Relaxed structures: I4/mmm In(101) on P-3m1 Sc2C(0001)

1 cell of In(101) on 1 of Sc2C(0001), with [010] along [11-20]; the film is strained by +0.5% and −0.2% in the plane and −0.1% along its normal. The learned potential PET-MAD placed the film on the substrate, for up to three pairs of terminations. DFT then relaxed up to 6 Å on each side of the interface, with the rest of the substrate held and the rest of the film rigid, and the same atoms of each slab alone.

The interface (C3In5Sc6), relaxed in r2SCAN+rVV10:
14
Lattice="3.3222 0 0 -1.6611 2.8771 0 0 0 40.32" pbc="T T F"
Sc 1.676 0.951 6.932
C -1.648 2.87 8.096
Sc 0.016 1.912 9.365
Sc 1.661 0.959 12.387
C 0 0 13.621
Sc 0 1.918 14.856
Sc 1.627 0.97 18.033
C 3.291 0.009 19.259
Sc -0.037 1.931 20.466
In 1.609 0.978 22.975
In 0.004 1.916 25.456
In -1.602 2.813 28.041
In 1.726 0.918 30.665
In 0.062 1.902 33.368

The strained slab of I4/mmm In(101) alone (In5), relaxed in r2SCAN+rVV10:
5
Lattice="3.3222 0 0 -1.6611 2.8771 0 0 0 24" pbc="T T F"
In 1.812 0.817 6.699
In -0.165 1.952 9.388
In 1.609 2.833 11.986
In 1.616 0.937 14.61
In -0.048 1.921 17.312
